Relaxed crystal structures

AgZnGaSe3 (Cc), relaxed in r2SCAN:
{"group": "Cc", "cell": {"a": 7.022, "b": 12.452, "c": 6.937, "beta": 107.09}, "sites": [["Ga", "4a", 0, 0.0842, 0], ["Ag", "4a", -0.0161, 0.4152, 0.0045], ["Zn", "4a", -0.0213, 0.7536, -0.015], ["Se", "4a", 0.351, 0.0959, 0.1074], ["Se", "4a", 0.3788, 0.4211, 0.1282], ["Se", "4a", 0.3472, 0.7353, 0.1161]]}
